Relaxed structures from a DFT study of these cases:
- an In vacancy near the interface of amorphous Al2O3 on amorphous In3GaZn2O8
- an In vacancy with added 3 H near the interface of amorphous Al2O3 on amorphous In3GaZn2O8

They can include metastable forms and reference structures, such as a clean host or a free molecule. Learned potentials proposed many of the starting structures, and made any amorphous part.

A periodic cell (Al52Ga10H3In29O158Zn20, charge +4), relaxed in r2SCAN:
272
Lattice="11 0 0 0 11 0 0 0 26.1985" pbc="T T T"
O 7.527 9.51 0.249
O 0.304 10.083 0.24
In 8.227 3.559 0.421
O 5.522 7.177 0.61
In 2.553 3.775 0.666
Zn 6.936 0.272 0.823
Zn 3.585 0.365 0.783
O 9.217 5.208 1.049
Ga 5.719 5.3 1.068
In 3.456 7.48 1.127
In 9.383 9.13 1.065
O 5.981 3.235 1.174
O 1.307 7.757 1.183
In 0.085 6.054 1.433
O 3.844 5.242 1.452
Zn 0.04 2.487 1.644
O 9.178 2.265 1.722
O 3.259 9.701 1.755
O 3.285 2.064 1.938
Zn 1.325 9.722 1.976
O 1.035 4.023 2.311
O 5.832 0.161 2.445
O 9.439 7.53 2.411
O 0.853 0.828 2.552
O 8.822 10.556 2.555
Zn 8.439 5.787 2.732
In 5.32 2.171 2.809
O 6.507 5.657 2.792
O 3.924 7.286 3.202
Zn 4.063 5.203 3.443
Ga 10.303 0.152 3.451
Ga 2.312 1.569 3.483
Zn 8.847 2.779 3.525
O 0.206 9.486 3.649
In 4.25 9.49 3.588
O 0.546 6.541 3.665
O 7.15 2.019 3.978
O 9.414 4.54 4.057
Ga 10.183 7.78 4.112
In 7.232 10.728 4.105
O 3.492 0.388 4.316
O 4.668 3.548 4.261
Zn 2.295 7.147 4.316
O 6.114 8.966 4.253
In 0.611 4.464 4.359
O 10.053 1.546 4.593
In 6.338 6.92 4.561
O 1.743 2.588 4.928
O 2.605 5.308 4.875
O 8.504 7.139 4.995
O 2.887 8.764 5.245
Zn 1.13 9.557 5.372
O 8.789 10.195 5.55
In 6.291 2.929 5.649
O 6.797 5.039 5.805
O 10.812 8.136 5.937
O 6.283 0.524 5.966
Zn 4.255 0.53 6.065
In 8.914 5.061 6.064
In 3.133 3.866 6.177
O 5.019 6.959 6.215
In 9.137 1.064 6.399
O 0.06 4.821 6.404
Zn 1.141 1.585 6.535
O 4.518 2.384 6.679
O 8.103 2.965 6.811
In 8.817 8.424 6.761
O 1.224 10.662 6.914
Zn 0.348 6.585 7.071
In 3.804 8.294 7.116
Zn 5.718 5.581 7.34
O 10.567 1.88 7.604
O 9.301 6.479 7.681
O 4.278 10.333 7.718
O 2.112 2.83 7.775
O 1.748 7.756 7.943
O 7.096 8.755 7.867
In 6.409 10.754 7.903
O 4.141 4.715 8.165
Ga 0.916 9.45 8.224
O 8.351 0.457 8.355
In 4.051 2.614 8.728
In 7.962 2.525 8.855
O 10.161 9.222 8.855
O 5.997 1.754 9.039
In 0.369 3.135 8.998
O 6.536 5.719 9.135
Zn 8.578 5.614 9.239
O 4.315 7.982 9.253
In 6.508 7.842 9.629
O 9.371 3.888 9.692
Zn 2.26 7.437 9.881
O 1.778 9.712 9.883
In 3.91 10.067 9.906
In 9.395 0.012 10.087
O 3.289 1.147 10.084
O 6.109 10.002 10.122
In 4.607 5.404 10.178
Ga 10.119 8.048 10.339
O 10.785 1.489 10.413
O 8.477 7.219 10.449
Zn 1.415 0.548 10.464
O 1.759 3.629 10.5
O 0.442 6.86 10.596
O 4.603 3.381 10.823
H 6.589 10.527 10.775
O 8 1.587 10.912
Zn 6.035 2.008 11.054
O 3.026 6.24 11.183
Ga 2.995 2.558 11.479
O 6 6.665 11.531
O 9.92 9.533 11.538
In 1.293 5.272 11.806
In 9.338 2.896 11.851
O 3.775 9.687 12.02
Zn 8.01 6.33 12.151
O 1.99 1.068 12.32
O 7.998 4.47 12.526
O 5.335 7.443 12.546
O 10.867 3.978 12.63
O 5.404 1.247 12.717
O 6.204 8.563 12.743
O 2.895 3.684 13.048
Zn 5.283 10.352 13.004
In 2.15 9.805 13.111
O 9.951 1.302 13.311
Ga 9.904 8.988 13.294
O 8.711 7.585 13.49
Ga 0.727 1.376 13.604
O 0.676 8.397 13.62
H 2.237 3.297 13.694
O 1.087 5.669 14.03
Ga 5.936 2.105 14.231
O 5.773 3.947 14.178
Al 7.623 4.245 14.243
Zn 4.016 4.572 14.292
Al 0.061 4.264 14.401
O 7.735 2.438 14.515
O 1.292 10.9 14.606
O 1.085 2.805 14.666
In 7.174 8.451 14.655
O 9.383 9.902 14.837
O 6.155 10.323 14.775
Al 0.772 7.142 14.879
O 9.408 4.544 14.988
In 9.135 1.075 15.25
O 7.296 5.806 15.277
H 4.119 9.781 15.345
O 3.266 9.308 15.426
O 4.075 5.863 15.758
O 10.25 7.274 15.802
O 5.259 1.595 15.928
Al 8.976 6.019 15.94
O 5.604 7.718 15.988
O 2.007 7.046 16.107
Al 3.728 7.626 16.141
O 3.048 3.601 16.254
Al 9.789 8.956 16.33
Al 1.847 10.524 16.265
Al 6.139 0.092 16.368
Al 5.82 5.871 16.351
Al 1.3 2.679 16.505
O 0.61 4.434 16.527
O 10.431 2.117 16.631
Al 2.298 5.242 16.581
O 8.108 8.423 16.647
O 7.834 0.382 16.799
O 2.137 1.154 16.811
O 0.334 9.697 16.893
Al 4.546 2.913 16.952
O 5.756 4.223 17.154
Al 9.735 3.602 17.343
O 5.447 9.841 17.407
O 8.876 5.189 17.49
Al 6.564 8.289 17.543
O 8.039 2.9 17.803
O 3.846 7.76 17.943
O 6.611 6.433 17.956
O 2.619 10.197 18.036
Al 7.263 4.484 18.117
O 2.428 5.362 18.344
Al 7.908 1.25 18.361
O 4.213 2.096 18.447
Al 4.106 9.423 18.468
O 1.434 2.696 18.6
Al 2.553 1.181 18.674
Al 0.841 9.653 18.655
Al 2.667 6.959 19.02
O 6.449 0.627 19.135
O 10.245 3.559 19.104
Al 1.141 4.419 19.238
O 1.325 8.045 19.164
O 10.155 9.161 19.242
O 9.354 0.914 19.327
O 6.812 8.579 19.272
O 0.884 0.301 19.42
Al 10.901 1.891 19.446
O 0.052 5.802 19.457
Al 7.2 6.829 19.721
O 7.513 4.79 19.854
Al 10.65 7.498 19.924
Al 5.079 1.591 19.974
Al 9.429 5.089 19.959
O 8.923 6.863 20.007
O 4.511 9.378 20.192
O 3.356 0.887 20.332
Al 9.442 10.392 20.262
Al 6.359 10.016 20.354
O 3.419 6.775 20.58
O 1.871 4.327 20.92
O 5.914 6.416 20.88
O 5.918 2.874 20.967
O 7.953 10.28 21.091
O 0.488 1.97 21.158
Al 0.964 0.255 21.445
O 5.547 0.413 21.379
Al 6.104 4.665 21.365
Al 4.82 7.775 21.381
O 2.057 9.867 21.494
Al 3.775 10.526 21.507
O 9.84 4.666 21.62
O 0.129 7.488 21.63
Al 2.938 5.531 21.724
O 10.421 10.467 21.689
O 6.167 8.829 21.971
Al 1.345 3.117 22.122
O 4.351 4.593 22.236
Al 6.505 1.711 22.335
Al 1.671 8.217 22.409
Al 0.075 5.812 22.549
O 3.581 8.331 22.598
O 8.164 2.336 22.705
Al 7.539 9.627 22.695
O 7.166 4.896 22.838
O 1.845 6.347 22.826
O 2.745 2.444 23.009
Al 8.809 4.154 22.993
O 0.605 4.082 23.343
O 3.952 10.958 23.298
O 0.993 0.494 23.357
Al 10.446 10.074 23.411
Al 4.122 3.417 23.545
O 8.978 8.958 23.469
O 6.982 0.125 23.569
O 5.566 2.415 23.702
O 9.75 5.923 23.749
Al 2.61 0.887 23.888
O 0.734 8.884 23.867
O 4.981 6.502 23.994
Al 6.513 5.804 24.241
Al 4.094 7.947 24.236
Al 8.553 1.583 24.292
Al 9.201 7.425 24.419
Al 5.375 10.842 24.374
O 9.833 0.376 24.57
O 9.327 3.397 24.624
O 7.506 7.166 24.843
O 5.33 9.136 24.835
Al 0.058 3.867 24.99
O 3.976 3.41 25.321
Al 0.491 0.627 25.427
O 2.766 8.048 25.365
O 2.301 0.592 25.553
Al 5.663 2.617 25.612
O 6.542 4.644 25.582
Al 0.98 8.432 25.635
O 7.438 1.822 25.669
O 10.236 7.781 25.794
Al 6.498 8.248 25.842
O 5.154 0.802 25.855
O 0.455 2.358 25.889
O 0.994 4.98 25.987

A periodic cell (Al52Ga10H3In29O158Zn20, charge +4), relaxed in r2SCAN:
272
Lattice="11 0 0 0 11 0 0 0 26.1985" pbc="T T T"
O 7.515 9.516 0.232
O 0.284 10.091 0.233
In 8.221 3.551 0.417
O 5.524 7.178 0.61
In 2.535 3.789 0.66
Zn 3.559 0.394 0.761
Zn 6.944 0.27 0.861
O 9.188 5.213 1.044
Ga 5.707 5.296 1.073
In 3.453 7.484 1.103
In 9.364 9.141 1.058
O 5.964 3.226 1.193
O 1.301 7.765 1.178
O 3.829 5.251 1.444
In 0.049 6.074 1.4
Zn 0.024 2.498 1.645
O 9.162 2.272 1.744
O 3.229 9.723 1.717
O 3.264 2.077 1.933
Zn 1.3 9.734 1.972
O 1.016 4.035 2.298
O 9.377 7.542 2.396
O 5.816 0.148 2.471
O 8.761 10.582 2.535
O 0.836 0.833 2.563
Zn 8.406 5.786 2.727
In 5.284 2.167 2.837
O 6.475 5.665 2.808
O 3.927 7.31 3.177
Ga 10.249 0.18 3.425
Zn 4.058 5.235 3.438
Ga 2.301 1.578 3.485
Zn 8.797 2.787 3.542
In 4.262 9.55 3.512
O 0.485 6.548 3.622
O 0.128 9.496 3.609
O 7.101 2.019 4.019
O 9.37 4.55 4.056
Ga 10.126 7.791 4.095
Zn 2.238 7.17 4.188
In 7.212 10.733 4.16
O 3.563 0.46 4.297
O 4.654 3.588 4.274
In 0.584 4.479 4.336
O 6.062 8.988 4.318
O 10.007 1.553 4.593
In 6.314 6.937 4.576
O 1.727 2.609 4.913
O 2.577 5.355 4.857
O 8.474 7.162 5.002
O 2.775 8.835 5.071
Zn 1.019 9.613 5.341
O 8.805 10.193 5.547
In 6.271 2.977 5.683
O 6.766 5.095 5.839
O 10.794 8.144 5.915
Zn 4.32 0.528 6.07
O 6.324 0.511 6.068
In 3.124 3.893 6.145
In 8.897 5.073 6.072
O 4.957 6.991 6.239
In 9.106 1.07 6.414
O 0.047 4.843 6.364
Zn 1.133 1.625 6.532
O 4.491 2.392 6.666
O 8.09 3.004 6.814
In 8.809 8.434 6.784
In 3.681 8.374 6.89
O 1.223 10.684 6.893
Zn 0.334 6.601 7.022
Zn 5.73 5.678 7.398
O 10.553 1.94 7.567
O 9.317 6.488 7.685
O 4.241 10.235 7.696
O 2.1 2.889 7.762
O 1.789 7.79 7.892
O 7.106 8.727 7.908
In 6.413 10.729 8.034
O 4.175 4.738 8.184
Ga 0.925 9.502 8.235
O 8.375 0.476 8.378
In 4.037 2.649 8.716
In 7.976 2.548 8.863
O 10.181 9.217 8.862
O 5.996 1.788 8.995
In 0.36 3.121 9.021
O 6.547 5.845 9.171
Zn 8.566 5.654 9.251
O 9.375 3.922 9.7
O 4.337 7.944 9.66
Zn 2.127 7.327 9.793
In 6.6 8.001 9.795
O 1.823 9.71 9.862
In 3.959 10.162 9.918
O 3.24 1.173 10.041
In 9.295 0.022 10.178
In 4.687 5.33 10.219
O 6.084 10.091 10.162
O 10.764 1.466 10.402
Ga 10.142 8.07 10.355
Zn 1.381 0.513 10.479
O 1.745 3.616 10.521
O 8.509 7.238 10.508
O 0.408 6.814 10.601
H 4.163 7.789 10.615
O 4.618 3.323 10.824
O 8.012 1.645 10.915
Zn 6.022 1.784 10.986
O 3.022 6.214 11.106
Ga 3.001 2.545 11.476
O 6.023 6.563 11.595
O 9.957 9.543 11.561
In 1.316 5.248 11.842
In 9.347 2.918 11.871
O 3.791 9.608 12.006
Zn 8.057 6.322 12.2
O 2.01 1.05 12.314
O 8.037 4.477 12.579
O 5.359 7.351 12.604
O 5.363 1.215 12.7
O 10.875 3.977 12.675
O 6.24 8.47 12.739
Zn 5.431 10.303 12.79
O 2.895 3.691 13.042
In 2.22 9.804 13.152
O 9.969 1.282 13.303
Ga 9.948 8.992 13.317
O 8.755 7.59 13.521
Ga 0.744 1.365 13.598
O 0.713 8.397 13.634
H 2.237 3.297 13.685
O 1.103 5.668 14.042
Ga 5.944 2.066 14.194
O 5.784 3.913 14.192
Al 7.629 4.216 14.276
Zn 4.025 4.515 14.33
O 7.743 2.403 14.498
Al 0.085 4.258 14.453
O 1.311 10.898 14.611
O 1.11 2.787 14.667
In 7.205 8.459 14.66
O 6.192 10.317 14.714
Al 0.793 7.142 14.891
O 9.411 9.895 14.859
O 9.423 4.497 15.069
In 9.155 1.061 15.245
O 7.315 5.784 15.293
H 4.15 9.776 15.282
O 3.298 9.308 15.405
O 4.092 5.86 15.761
O 10.275 7.258 15.823
O 5.273 1.573 15.906
Al 8.986 6.017 15.97
O 5.63 7.711 15.982
O 2.035 7.054 16.11
Al 3.755 7.629 16.133
O 3.083 3.595 16.238
Al 6.159 0.07 16.315
Al 9.812 8.943 16.349
Al 1.87 10.524 16.267
Al 5.833 5.865 16.353
Al 1.32 2.674 16.504
O 0.652 4.436 16.494
O 10.447 2.112 16.632
Al 2.335 5.243 16.572
O 8.132 8.398 16.657
O 7.842 0.369 16.789
O 2.159 1.153 16.811
Al 4.574 2.89 16.937
O 0.361 9.69 16.892
O 5.766 4.215 17.154
Al 9.718 3.593 17.318
O 5.472 9.838 17.386
O 8.883 5.192 17.526
Al 6.579 8.282 17.541
O 8.035 2.892 17.792
O 3.868 7.762 17.937
O 6.613 6.428 17.961
O 2.64 10.193 18.03
Al 7.262 4.478 18.126
Al 7.907 1.237 18.349
O 2.441 5.36 18.337
O 4.23 2.087 18.438
Al 4.132 9.427 18.454
O 1.448 2.699 18.585
Al 2.567 1.182 18.668
Al 0.86 9.649 18.651
Al 2.682 6.96 19.008
O 6.458 0.62 19.145
O 10.251 3.554 19.081
Al 1.15 4.418 19.227
O 1.337 8.041 19.161
O 10.163 9.156 19.224
O 9.358 0.906 19.31
O 6.817 8.578 19.271
O 0.896 0.3 19.406
Al 10.905 1.888 19.423
O 0.06 5.799 19.449
Al 7.205 6.828 19.723
O 7.511 4.784 19.861
Al 9.434 5.085 19.937
Al 10.657 7.493 19.914
Al 5.086 1.589 19.971
O 8.929 6.86 19.997
O 4.519 9.383 20.185
Al 9.443 10.384 20.247
O 3.361 0.891 20.33
Al 6.365 10.02 20.353
O 3.428 6.772 20.571
O 1.875 4.325 20.911
O 5.92 6.419 20.884
O 5.911 2.876 20.967
O 0.489 1.969 21.138
O 7.96 10.276 21.09
Al 0.966 0.255 21.427
O 5.548 0.414 21.383
Al 6.105 4.667 21.365
Al 4.823 7.779 21.37
O 2.062 9.868 21.487
Al 3.78 10.529 21.503
O 9.835 4.666 21.606
O 0.128 7.489 21.621
Al 2.94 5.53 21.715
O 10.427 10.458 21.671
O 6.167 8.834 21.971
Al 1.342 3.114 22.11
O 4.351 4.596 22.239
Al 6.495 1.717 22.333
Al 1.669 8.215 22.401
Al 0.071 5.81 22.536
O 3.581 8.325 22.589
O 8.156 2.333 22.699
Al 7.539 9.63 22.694
O 7.162 4.892 22.842
O 1.842 6.344 22.815
O 2.742 2.444 23.002
Al 8.806 4.147 22.981
O 0.984 0.496 23.338
O 0.596 4.074 23.332
O 3.949 10.957 23.299
Al 10.447 10.078 23.395
Al 4.117 3.417 23.546
O 8.98 8.958 23.466
O 6.986 0.129 23.575
O 5.561 2.413 23.708
O 9.754 5.923 23.742
Al 2.599 0.886 23.873
O 0.731 8.886 23.86
O 4.977 6.498 24.01
Al 6.509 5.796 24.247
Al 4.091 7.946 24.228
Al 8.527 1.568 24.285
Al 9.201 7.423 24.413
Al 5.374 10.845 24.379
O 9.825 0.378 24.555
O 9.312 3.398 24.617
O 7.506 7.16 24.841
O 5.325 9.136 24.829
Al 0.042 3.868 24.978
O 3.964 3.407 25.322
Al 0.471 0.636 25.418
O 2.758 8.05 25.352
O 2.278 0.601 25.537
Al 5.651 2.615 25.624
O 6.528 4.634 25.591
Al 0.973 8.439 25.628
O 7.431 1.816 25.678
O 10.233 7.776 25.794
Al 6.494 8.245 25.831
O 5.146 0.801 25.862
O 0.43 2.362 25.89
O 0.974 4.985 25.974

A periodic cell (Al52Ga10H3In29O158Zn20, charge +3, net moment 1 μB), relaxed in r2SCAN:
272
Lattice="11 0 0 0 11 0 0 0 26.1985" pbc="T T T"
O 0.341 10.11 0.211
In 8.252 3.545 0.272
O 7.513 9.468 0.258
In 2.554 3.792 0.636
O 5.559 7.135 0.637
Zn 6.849 0.2 0.836
Zn 3.538 0.398 0.782
O 9.237 5.155 1.08
Ga 5.721 5.253 1.071
In 3.488 7.488 1.119
In 9.388 9.177 1.083
O 5.944 3.2 1.156
O 1.335 7.77 1.189
O 3.843 5.243 1.448
In 0.105 6.07 1.434
Zn 0.086 2.483 1.597
O 9.197 2.401 1.731
O 3.262 9.724 1.744
O 3.269 2.095 1.933
Zn 1.327 9.745 1.958
O 1.023 4.042 2.303
O 9.405 7.541 2.409
O 5.813 0.169 2.477
O 8.828 10.668 2.506
O 0.854 0.86 2.561
Zn 8.43 5.788 2.734
In 5.297 2.187 2.827
O 6.505 5.634 2.802
O 3.941 7.319 3.194
Zn 4.076 5.241 3.439
Ga 10.309 0.172 3.476
Ga 2.312 1.611 3.495
Zn 8.829 2.827 3.548
O 0.541 6.573 3.639
O 0.189 9.504 3.616
In 4.266 9.537 3.576
O 7.136 2.059 3.965
O 9.405 4.578 4.059
Ga 10.16 7.791 4.112
In 7.236 10.778 4.137
O 6.131 9.002 4.239
O 3.544 0.46 4.297
O 4.68 3.593 4.263
Zn 2.294 7.193 4.29
In 0.621 4.501 4.351
O 10.041 1.595 4.571
In 6.351 6.951 4.551
O 1.75 2.643 4.924
O 2.616 5.36 4.857
O 8.491 7.185 5.004
O 2.872 8.824 5.209
Zn 1.106 9.583 5.371
O 8.837 10.231 5.511
In 6.304 2.983 5.662
O 6.806 5.099 5.84
O 10.793 8.175 5.907
O 6.346 0.575 5.997
Zn 4.318 0.582 6.052
In 8.93 5.085 6.088
In 3.155 3.938 6.181
O 5.029 7.022 6.194
In 9.192 1.091 6.409
O 0.075 4.917 6.359
Zn 1.152 1.691 6.573
O 4.527 2.439 6.668
O 8.122 3.005 6.769
In 8.816 8.473 6.787
O 1.095 10.756 6.869
Zn 0.355 6.658 7.071
In 3.799 8.337 7.094
Zn 5.783 5.725 7.381
O 10.548 2.114 7.551
O 4.329 10.356 7.637
O 9.298 6.526 7.673
O 2.131 2.922 7.771
O 1.736 7.857 7.887
O 7.135 8.845 7.95
In 6.455 10.835 7.975
O 4.204 4.797 8.141
Ga 0.925 9.564 8.229
O 8.442 0.486 8.347
In 4.066 2.682 8.724
In 8.069 2.562 8.831
O 10.205 9.253 8.884
O 6.067 1.818 8.951
In 0.396 3.202 9.076
O 6.528 5.948 9.228
O 4.261 8.014 9.241
Zn 8.593 5.702 9.272
O 9.368 3.971 9.674
In 6.554 8.072 9.8
O 1.867 9.786 9.837
In 4 10.166 9.821
Zn 2.287 7.676 9.864
O 3.38 1.177 9.992
In 4.673 5.475 10.133
In 9.424 0.044 10.153
O 10.895 1.476 10.327
O 1.852 3.931 10.383
Ga 10.21 8.109 10.4
O 6.046 10.086 10.404
O 8.586 7.264 10.471
Zn 1.565 0.638 10.561
O 0.604 6.977 10.642
O 4.668 3.462 10.74
O 8.053 1.609 10.853
Zn 6.017 1.816 10.922
O 3.184 6.471 11.257
Ga 3.019 2.943 11.563
O 9.991 9.58 11.576
O 6.144 7.164 11.764
In 1.312 5.375 11.901
In 9.223 2.874 11.955
H 3.526 6.815 12.109
O 3.64 10.156 12.14
H 3.369 0.108 12.239
Zn 8.049 6.391 12.17
O 2.18 1.432 12.28
O 10.832 3.962 12.441
O 7.951 4.542 12.546
Zn 5.706 10.268 12.546
O 5.444 1.222 12.614
O 5.844 8.189 12.79
O 2.871 4.221 12.863
O 10.085 1.329 13.286
O 8.703 7.699 13.447
Ga 9.975 9.066 13.351
H 4.481 7.69 13.525
Ga 0.909 1.418 13.6
In 2.489 9.32 13.668
O 0.641 8.326 13.753
O 3.578 7.481 13.889
O 0.823 5.667 14.02
Ga 5.923 2.069 14.137
O 5.712 3.905 14.225
Al 7.549 4.233 14.248
Al 10.95 4.178 14.18
O 7.755 2.408 14.339
Zn 3.915 4.582 14.319
O 6.309 10.259 14.512
O 1.406 10.908 14.513
In 7.109 8.329 14.608
O 0.931 2.846 14.752
O 9.466 9.953 14.879
O 9.407 4.479 14.994
Al 0.677 7.06 14.998
In 9.17 1.082 15.206
O 7.288 5.747 15.316
O 3.064 9.299 15.701
O 5.251 1.507 15.811
O 4.057 5.737 15.913
O 10.158 7.235 15.897
Al 3.656 7.587 15.917
Al 8.965 5.916 15.986
O 5.597 7.637 15.962
Al 6.12 10.962 16.136
O 1.94 6.841 16.162
Al 1.838 10.481 16.241
O 3.005 3.488 16.288
Al 5.78 5.809 16.404
Al 9.742 8.96 16.355
Al 1.236 2.615 16.527
O 8.049 8.47 16.625
O 7.767 0.378 16.699
O 10.385 2.032 16.703
Al 2.374 5.144 16.687
O 2.063 1.098 16.845
Al 4.549 2.802 16.889
O 0.306 9.682 16.92
O 0.623 4.304 17.026
O 5.757 4.122 17.176
O 5.484 9.825 17.34
Al 9.761 3.526 17.436
O 8.866 5.101 17.536
Al 6.52 8.258 17.501
O 8.03 2.823 17.84
O 3.847 7.738 17.864
O 6.611 6.375 17.966
Al 7.25 4.389 18.133
O 2.593 10.224 18.194
Al 7.879 1.15 18.298
Al 4.1 9.398 18.349
O 4.222 1.97 18.391
O 2.525 5.293 18.438
Al 2.544 1.101 18.677
O 1.411 2.546 18.748
Al 0.835 9.6 18.658
Al 2.7 6.948 18.947
Al 1.098 4.345 19.082
O 1.304 7.971 19.145
O 6.46 0.553 19.178
O 10.184 3.467 19.217
O 6.801 8.534 19.248
O 10.128 9.071 19.239
O 9.309 0.829 19.318
O 0.786 0.184 19.542
Al 10.868 1.81 19.512
O 0.02 5.721 19.497
Al 7.19 6.798 19.691
Al 5.062 1.528 19.925
O 7.483 4.723 19.88
Al 10.641 7.425 19.88
Al 9.404 5.013 20.009
O 8.907 6.796 20.042
O 4.516 9.366 20.143
Al 6.362 9.984 20.31
Al 9.447 10.321 20.255
O 3.346 0.883 20.368
O 3.422 6.777 20.535
O 5.87 2.843 20.927
O 1.831 4.274 20.866
O 5.91 6.393 20.871
O 7.953 10.191 21.096
O 0.415 1.888 21.254
Al 6.085 4.645 21.312
Al 4.798 7.764 21.305
Al 0.928 0.177 21.443
O 5.541 0.37 21.406
O 2.069 9.83 21.55
Al 3.777 10.504 21.48
Al 2.925 5.472 21.595
O 0.142 7.426 21.61
O 9.758 4.635 21.71
O 10.403 10.363 21.718
O 6.135 8.778 21.975
Al 1.359 3.071 22.074
O 4.329 4.564 22.197
Al 6.409 1.717 22.263
Al 1.701 8.18 22.407
Al 0.088 5.73 22.561
O 3.596 8.248 22.598
O 8.099 2.163 22.716
O 1.857 6.309 22.732
Al 7.539 9.51 22.669
O 7.137 4.79 22.82
Al 8.702 3.899 22.929
O 2.748 2.38 22.978
O 0.671 4.052 23.316
O 3.935 10.889 23.311
O 0.959 0.406 23.438
Al 10.448 9.994 23.43
Al 4.098 3.395 23.515
O 8.978 8.878 23.475
O 7.001 10.981 23.648
O 5.544 2.37 23.689
Al 2.601 0.848 23.88
O 10.022 5.982 23.914
O 0.729 8.793 23.87
O 4.984 6.399 24.077
Al 8.317 1.206 24.244
Al 6.537 5.735 24.226
Al 4.106 7.857 24.225
Al 5.343 10.744 24.381
Al 9.258 7.398 24.47
O 9.771 0.274 24.576
O 9.286 3.511 24.577
O 7.546 7.088 24.84
O 5.333 9.047 24.842
Al 0.005 3.971 24.929
O 3.972 3.395 25.297
Al 0.461 0.662 25.358
O 2.779 8.014 25.358
O 2.285 0.707 25.565
Al 5.631 2.571 25.607
O 6.559 4.595 25.58
Al 0.993 8.424 25.646
O 7.418 1.756 25.675
O 5.134 0.744 25.843
O 0.337 2.393 25.836
Al 6.524 8.176 25.833
O 10.229 7.817 25.876
O 1.004 4.993 25.985
